Relaxed structures: P-4m2 Si3Ge(110) [diamond structure (100)] on R-3m KNdS2(10-14)

5 cells of Si3Ge(110) on 4 of KNdS2(10-14), with [2-21] along [4-40-1]; the film is strained by +0.6% and −3.6% in the plane and +1.4% along its normal. The learned potential PET-MAD placed the film on the substrate, for up to three pairs of terminations. DFT then relaxed up to 6 Å on each side of the interface, with the rest of the substrate held and the rest of the film rigid, and the same atoms of each slab alone.

The interface (Ge45H20K24Nd24S48Si135), relaxed in r2SCAN+rVV10:
296
Lattice="8.3442 8.7373 0 -8.3442 8.7373 0 0 0 57.6" pbc="T T F"
S 0.002 1.05 7.263
K -6.254 7.376 7.321
K -2.082 7.376 7.321
K 2.09 7.376 7.321
K 6.262 7.376 7.321
S -4.17 9.787 7.263
S 0.002 9.787 7.263
S 4.174 9.787 7.263
Nd -2.087 2.894 7.521
Nd 2.085 2.894 7.521
Nd -2.087 11.632 7.521
Nd 2.086 11.632 7.521
S -4.171 4.919 7.561
S 0.001 4.919 7.561
S 4.173 4.919 7.561
S 0.001 13.656 7.561
S -2.087 3.065 10.332
S 2.085 3.065 10.332
S -2.087 11.803 10.332
S 2.085 11.803 10.332
K -0.001 0.676 10.445
Nd -4.174 5.086 10.431
Nd -0.002 5.086 10.431
Nd 4.17 5.086 10.431
K -4.173 9.413 10.445
K -0.001 9.413 10.445
K 4.171 9.413 10.445
Nd -0.002 13.823 10.431
S -6.262 7.044 10.59
S -2.09 7.044 10.59
S 2.082 7.044 10.59
S 6.254 7.044 10.59
S -4.172 5.183 13.365
S 0 5.183 13.365
S 4.172 5.183 13.365
S 0 13.92 13.365
K -2.086 2.761 13.522
K 2.086 2.761 13.522
Nd -6.258 7.129 13.522
Nd -2.086 7.129 13.522
Nd 2.086 7.129 13.522
Nd 6.258 7.129 13.522
K -2.086 11.498 13.522
K 2.086 11.498 13.522
S 0 0.339 13.68
S -4.172 9.076 13.68
S 0 9.076 13.68
S 4.172 9.076 13.68
S -6.258 7.175 16.38
S -2.086 7.175 16.38
S 2.086 7.175 16.38
S 6.258 7.175 16.38
Nd 0 0.384 16.537
K -4.172 4.753 16.537
K 0 4.753 16.537
K 4.172 4.753 16.537
Nd -4.172 9.122 16.537
Nd 0 9.122 16.537
Nd 4.172 9.122 16.537
K 0 13.49 16.537
S -2.086 2.331 16.694
S 2.086 2.331 16.694
S -2.086 11.068 16.694
S 2.086 11.068 16.694
S 4.214 9.209 19.342
S -0.001 0.462 19.443
K 2.138 6.763 19.421
S -4.235 9.151 19.376
S -0.001 9.159 19.395
K 6.28 6.725 19.515
Nd 2.091 11.106 19.537
Nd -2.054 2.416 19.586
Nd 2.109 2.435 19.581
K -6.307 6.698 19.607
K -2.154 6.781 19.599
Nd -2.131 11.122 19.568
S -0.038 4.389 19.673
S 0.002 12.998 19.838
S -4.162 13.081 19.794
S 4.177 13.011 20.038
K 4.299 8.706 22.321
S -2.302 10.993 22.322
S 2.038 2.574 22.433
S 2.225 6.509 22.391
S 2.059 10.871 22.427
Nd 0.245 4.69 22.456
K -4.421 8.769 22.496
S -1.968 2.406 22.615
S -2.047 15.111 22.578
K -0.04 8.724 22.714
Nd -0.245 12.789 22.716
S 1.955 14.908 22.701
Nd 4.114 4.465 22.863
K -8.258 8.759 22.921
S -2.286 6.301 23.011
Nd 4.012 12.874 23.041
Si -1.038 3.174 24.553
Si 2.715 10.622 24.649
Si 5.671 6.678 24.726
Si 1.362 14.16 24.692
Si -2.012 7.116 25
Ge 2.247 5.375 25.587
Ge -3.846 8.581 25.641
Si 4.25 8.697 25.6
Si -1.69 12.002 25.669
Ge -0.463 15.439 25.832
Ge 0.616 10.703 25.915
Si 0.425 1.938 26.009
Ge -2.86 3.721 26.03
Si 0.031 6.655 25.973
Si 3.163 13.695 26.126
Si 3.439 6.952 27.043
Si -2.98 10.43 27.003
Si 1.835 3.463 27.088
Si -8.155 8.631 27.1
Si 5.124 10.349 27.134
Si -4.623 6.936 27.236
Si 0.284 8.671 27.231
Si -1.489 5.269 27.269
Si -1.33 13.733 27.251
Si 1.862 12.175 27.374
Ge 5.198 6.016 28.449
Si -4.738 11.282 28.42
Ge -6.414 7.838 28.538
Si 6.853 9.533 28.525
Ge 0.202 4.264 28.642
Si 1.943 7.816 28.623
Ge -1.454 9.542 28.594
Si -3.071 6.114 28.737
Ge 3.549 11.194 28.685
Si 0.261 13.08 28.774
Si 6.036 7.765 29.908
Si -5.582 9.611 29.911
Si -3.946 12.998 29.894
Si -0.624 2.473 29.962
Si -3.941 4.301 29.974
Si 1.063 6.08 29.96
Si -2.233 7.825 30.028
Si 2.731 9.477 30.038
Si -0.602 11.292 29.995
Si 1.116 14.838 29.996
Si 1.072 1.678 31.369
Ge -2.265 3.426 31.381
Ge 2.741 5.173 31.381
Si -0.597 6.921 31.369
Ge -3.934 8.668 31.381
Si 4.41 8.668 31.369
Ge 1.072 10.416 31.381
Si -2.266 12.163 31.369
Si 2.741 13.911 31.369
Ge -0.597 15.658 31.381
Si 1.911 3.387 32.742
Si -1.435 5.211 32.742
Si -4.765 6.882 32.742
Si 3.571 6.959 32.742
Si 0.242 8.63 32.742
Si -8.111 8.706 32.742
Si 5.248 10.377 32.742
Si -3.104 10.454 32.742
Si 1.903 12.201 32.742
Si -1.427 13.872 32.742
Si -3.1 6.047 34.143
Si 1.907 7.795 34.143
Si 6.913 9.542 34.143
Si -4.769 11.289 34.143
Si 0.238 13.037 34.143
Ge 0.238 4.3 34.156
Ge 5.244 6.047 34.156
Ge -6.438 7.795 34.156
Ge -1.431 9.542 34.156
Ge 3.576 11.29 34.156
Si -0.592 2.514 35.517
Si -3.939 4.338 35.517
Si 1.068 6.085 35.517
Si -2.261 7.756 35.517
Si 6.075 7.833 35.517
Si 2.745 9.504 35.517
Si -5.607 9.58 35.517
Si -0.601 11.328 35.517
Si -3.93 12.998 35.517
Si 1.076 14.746 35.517
Si 1.072 1.678 36.917
Ge -2.265 3.426 36.93
Ge 2.741 5.173 36.93
Si -0.597 6.921 36.917
Ge -3.934 8.668 36.93
Si 4.41 8.668 36.917
Ge 1.072 10.416 36.93
Si -2.266 12.163 36.917
Si 2.741 13.911 36.917
Ge -0.597 15.658 36.93
Si 1.911 3.387 38.291
Si -1.435 5.211 38.291
Si -4.765 6.882 38.291
Si 3.571 6.959 38.291
Si 0.242 8.63 38.291
Si -8.111 8.706 38.291
Si 5.248 10.377 38.291
Si -3.104 10.454 38.291
Si 1.903 12.201 38.291
Si -1.427 13.872 38.291
Ge 0.238 4.3 39.704
Si -3.1 6.047 39.691
Ge 5.244 6.047 39.704
Ge -6.438 7.795 39.704
Si 1.907 7.795 39.691
Ge -1.431 9.542 39.704
Si 6.913 9.542 39.691
Si -4.769 11.289 39.691
Ge 3.576 11.29 39.704
Si 0.238 13.037 39.691
Si -0.592 2.514 41.065
Si -3.939 4.338 41.065
Si 1.068 6.085 41.065
Si -2.261 7.756 41.065
Si 6.075 7.833 41.065
Si 2.745 9.504 41.065
Si -5.607 9.58 41.065
Si -0.601 11.328 41.065
Si -3.93 12.998 41.065
Si 1.076 14.746 41.065
Si 1.072 1.678 42.466
Ge -2.265 3.426 42.479
Ge 2.741 5.173 42.479
Si -0.597 6.921 42.466
Ge -3.934 8.668 42.479
Si 4.41 8.668 42.466
Ge 1.072 10.416 42.479
Si -2.266 12.163 42.466
Si 2.741 13.911 42.466
Ge -0.597 15.658 42.479
Si 1.909 3.393 43.832
Si -1.43 5.205 43.844
Si -4.767 6.888 43.832
Si 3.576 6.952 43.844
Si 0.24 8.635 43.832
Si -8.106 8.7 43.844
Si -3.099 10.447 43.844
Si 5.247 10.383 43.832
Si 1.907 12.195 43.844
Si -1.429 13.878 43.832
Si -3.105 6.052 45.231
Si 1.901 7.8 45.231
Si 6.908 9.547 45.231
Si -4.774 11.295 45.231
Si 0.232 13.042 45.231
Ge 0.245 4.287 45.254
Ge 5.252 6.034 45.254
Ge -6.43 7.782 45.254
Ge -1.424 9.529 45.254
Ge 3.583 11.277 45.254
Si -0.609 2.517 46.622
Si -3.919 4.326 46.595
Si 1.088 6.073 46.595
Si -2.278 7.759 46.622
Si 6.094 7.821 46.595
Si 2.728 9.507 46.622
Si -5.588 9.568 46.595
Si -0.581 11.316 46.595
Si -3.947 13.002 46.622
Si 1.059 14.749 46.622
Si 1.056 1.615 47.963
Ge -2.228 3.511 48.017
Ge 2.778 5.259 48.017
Si -0.613 6.857 47.963
Si 4.394 8.605 47.963
Ge -3.897 8.754 48.017
Ge 1.11 10.501 48.017
Si -2.282 12.1 47.963
Si 2.725 13.847 47.963
Ge -0.559 15.744 48.017
H 1.594 2.659 48.866
H -5.082 6.154 48.866
H -0.075 7.901 48.866
H 4.931 9.649 48.866
H -1.744 13.144 48.866
H 2.172 4.253 48.986
H -4.504 7.747 48.986
H 0.503 9.495 48.986
H 5.51 11.242 48.986
H -1.166 14.737 48.986
Si -1.384 5.21 49.384
Si 3.623 6.958 49.384
Si -8.059 8.705 49.384
Si -3.053 10.453 49.384
Si 1.954 12.2 49.384
H -0.289 4.69 50.248
H 4.717 6.437 50.248
H -6.965 8.185 50.248
H -1.958 9.932 50.248
H 3.048 11.68 50.248
H -2.478 5.718 50.257
H 2.528 7.465 50.257
H 7.535 9.213 50.257
H -4.147 10.96 50.257
H 0.859 12.707 50.257

The strained slab of P-4m2 Si3Ge(110) [diamond structure (100)] alone (Ge45H20Si135), relaxed in r2SCAN+rVV10:
200
Lattice="8.3442 8.7373 0 -8.3442 8.7373 0 0 0 40.32" pbc="T T F"
Si 5.034 7.171 7.279
Si 1.897 12.755 7.369
Si -0.57 3.516 7.868
Si 2.309 10.478 7.874
Si 0.334 5.673 7.954
Ge -3.456 8.4 8.182
Ge 2.698 5.32 8.335
Si -1.969 11.83 8.335
Si 0.94 1.847 8.361
Si 4.052 8.875 8.605
Ge 0.113 10.526 8.649
Si 3.547 13.673 8.62
Ge -2.744 3.631 8.723
Si -1.248 7.201 8.687
Ge -1.361 15.792 8.73
Si -8.222 8.754 9.699
Si 1.979 3.425 9.785
Si -4.556 6.945 9.801
Si -3.071 10.287 9.77
Si 1.892 12.155 9.798
Si -1.469 13.671 9.793
Si 3.387 6.998 9.912
Si -1.375 5.175 10.009
Si 0.038 8.589 10.05
Si 5.201 10.381 9.966
Ge -6.454 7.769 11.085
Ge 5.173 6.017 11.21
Si -4.733 11.21 11.175
Ge 0.349 4.257 11.335
Si 6.904 9.516 11.297
Ge 3.518 11.267 11.342
Si 0.226 13.05 11.267
Si -3.112 6.042 11.396
Si 1.79 7.808 11.362
Ge -1.571 9.555 11.441
Si 6.029 7.773 12.633
Si -5.651 9.534 12.581
Si -3.978 12.952 12.617
Si 1.078 14.787 12.607
Si -0.605 2.521 12.665
Si -3.98 4.303 12.689
Si 1.028 6.06 12.704
Si -2.295 7.749 12.737
Si 2.687 9.501 12.69
Si -0.619 11.33 12.67
Si 1.037 1.662 14.063
Ge -2.3 3.41 14.076
Ge 2.706 5.157 14.076
Si -0.632 6.905 14.063
Ge -3.969 8.652 14.076
Si 4.375 8.652 14.063
Ge 1.037 10.4 14.076
Si -2.301 12.147 14.063
Si 2.706 13.895 14.063
Ge -0.632 15.642 14.076
Si 1.876 3.371 15.437
Si -1.47 5.195 15.437
Si -4.8 6.866 15.437
Si 3.536 6.943 15.437
Si 0.207 8.614 15.437
Si -8.146 8.69 15.437
Si -3.139 10.438 15.437
Si 5.213 10.361 15.437
Si 1.867 12.185 15.437
Si -1.462 13.856 15.437
Si -3.135 6.031 16.837
Si 1.871 7.778 16.837
Si 6.878 9.526 16.837
Si -4.804 11.273 16.837
Si 0.203 13.021 16.837
Ge 0.203 4.284 16.85
Ge 5.209 6.031 16.85
Ge -6.473 7.779 16.85
Ge -1.466 9.526 16.85
Ge 3.54 11.273 16.85
Si -0.628 2.498 18.211
Si -3.974 4.322 18.211
Si 1.033 6.069 18.211
Si -2.296 7.74 18.211
Si 6.04 7.816 18.211
Si 2.71 9.488 18.211
Si -5.642 9.564 18.211
Si -0.636 11.311 18.211
Si -3.965 12.982 18.211
Si 1.041 14.73 18.211
Si 1.037 1.662 19.612
Ge -2.3 3.41 19.624
Ge 2.706 5.157 19.624
Si -0.632 6.905 19.612
Ge -3.969 8.652 19.624
Si 4.375 8.652 19.612
Ge 1.037 10.4 19.624
Si -2.301 12.147 19.612
Si 2.706 13.895 19.612
Ge -0.632 15.642 19.624
Si 1.876 3.371 20.985
Si -1.47 5.195 20.985
Si -4.8 6.866 20.985
Si 3.536 6.943 20.985
Si 0.207 8.614 20.985
Si -8.146 8.69 20.985
Si -3.139 10.438 20.985
Si 5.213 10.361 20.985
Si 1.867 12.185 20.985
Si -1.462 13.856 20.985
Ge 0.203 4.284 22.399
Si -3.135 6.031 22.386
Ge 5.209 6.031 22.399
Ge -6.473 7.779 22.399
Si 1.871 7.778 22.386
Ge -1.466 9.526 22.399
Si 6.878 9.526 22.386
Si -4.804 11.273 22.386
Ge 3.54 11.273 22.399
Si 0.203 13.021 22.386
Si -0.628 2.498 23.76
Si -3.974 4.322 23.76
Si 1.033 6.069 23.76
Si -2.296 7.74 23.76
Si 6.04 7.816 23.76
Si 2.71 9.488 23.76
Si -5.642 9.564 23.76
Si -0.636 11.311 23.76
Si -3.965 12.982 23.76
Si 1.041 14.73 23.76
Si 1.037 1.662 25.16
Ge -2.3 3.41 25.173
Ge 2.706 5.157 25.173
Si -0.632 6.905 25.16
Ge -3.969 8.652 25.173
Si 4.375 8.652 25.16
Ge 1.037 10.4 25.173
Si -2.301 12.147 25.16
Si 2.706 13.895 25.16
Ge -0.632 15.642 25.173
Si 1.874 3.377 26.526
Si -1.465 5.189 26.538
Si -4.802 6.872 26.526
Si 3.541 6.936 26.538
Si 0.205 8.619 26.526
Si -8.141 8.684 26.538
Si -3.134 10.431 26.538
Si 5.211 10.367 26.526
Si 1.872 12.179 26.538
Si -1.464 13.861 26.526
Ge 0.21 4.271 27.949
Si -3.14 6.036 27.925
Ge 5.216 6.018 27.949
Ge -6.465 7.766 27.949
Si 1.866 7.784 27.925
Ge -1.459 9.513 27.949
Si 6.873 9.531 27.925
Si -4.809 11.279 27.925
Ge 3.548 11.261 27.949
Si 0.197 13.026 27.925
Si -0.645 2.501 29.317
Si -3.954 4.31 29.29
Si 1.053 6.057 29.29
Si -2.313 7.743 29.317
Si 6.059 7.804 29.29
Si 2.693 9.491 29.317
Si -5.623 9.552 29.29
Si -0.616 11.299 29.29
Si -3.982 12.986 29.317
Si 1.024 14.733 29.317
Si 1.021 1.599 30.658
Ge -2.263 3.495 30.711
Ge 2.743 5.243 30.711
Si -0.648 6.841 30.658
Si 4.359 8.588 30.658
Ge -3.932 8.738 30.711
Ge 1.075 10.485 30.711
Si -2.317 12.083 30.658
Si 2.69 13.831 30.658
Ge -0.594 15.727 30.711
H 1.559 2.643 31.561
H -5.117 6.138 31.561
H -0.11 7.885 31.561
H 4.896 9.633 31.561
H -1.779 13.128 31.561
H 2.137 4.236 31.68
H -4.539 7.731 31.68
H 0.468 9.479 31.68
H 5.474 11.226 31.68
H -1.201 14.721 31.68
Si -1.419 5.194 32.078
Si 3.588 6.942 32.078
Si -8.094 8.689 32.078
Si -3.088 10.437 32.078
Si 1.919 12.184 32.078
H -0.324 4.674 32.942
H 4.682 6.421 32.942
H -7 8.169 32.942
H -1.993 9.916 32.942
H 3.013 11.664 32.942
H -2.514 5.702 32.951
H 2.493 7.449 32.951
H 7.5 9.197 32.951
H -4.182 10.944 32.951
H 0.824 12.691 32.951
